Relaxed crystal structures

CaAl2O4 (P21/m), relaxed in PBEsol:
{"group": "P2_1/m", "cell": {"a": 5.559, "b": 3.77, "c": 7.033, "beta": 101.4}, "sites": [["Ca", "2e", 0.2314, 0.25, 0.4283], ["Al", "2e", 0.3462, 0.25, 0.8705], ["Al", "2e", 0.844, 0.25, 0.8868], ["O", "2e", 0.0416, 0.25, 0.6949], ["O", "2e", 0.1437, 0.25, 0.0754], ["O", "2e", 0.5567, 0.25, 0.6911], ["O", "2e", 0.6421, 0.25, 0.0724]]}
